Relaxed crystal structures

CaFe3C (Pm-3m), relaxed in r2SCAN:
{"group": "Pm-3m", "cell": {"a": 4.062}, "sites": [["Ca", "1a", 0, 0, 0], ["Fe", "3c", 0, 0.5, 0.5], ["C", "1b", 0.5, 0.5, 0.5]]}

Fe3PdC (Pm-3m), relaxed in r2SCAN:
{"group": "Pm-3m", "cell": {"a": 3.867}, "sites": [["Pd", "1a", 0, 0, 0], ["Fe", "3c", 0, 0.5, 0.5], ["C", "1b", 0.5, 0.5, 0.5]]}

MgFe3C (R-3m), relaxed in r2SCAN:
{"group": "R-3m", "cell": {"a": 5.392, "c": 7.081}, "sites": [["Mg", "3a", 0, 0, 0], ["Fe", "9e", 0.5, 0, 0], ["C", "3b", 0, 0, 0.5]]}

FeNi3C (Pm-3m), relaxed in r2SCAN:
{"group": "Pm-3m", "cell": {"a": 3.738}, "sites": [["Fe", "1a", 0, 0, 0], ["Ni", "3c", 0, 0.5, 0.5], ["C", "1b", 0.5, 0.5, 0.5]]}
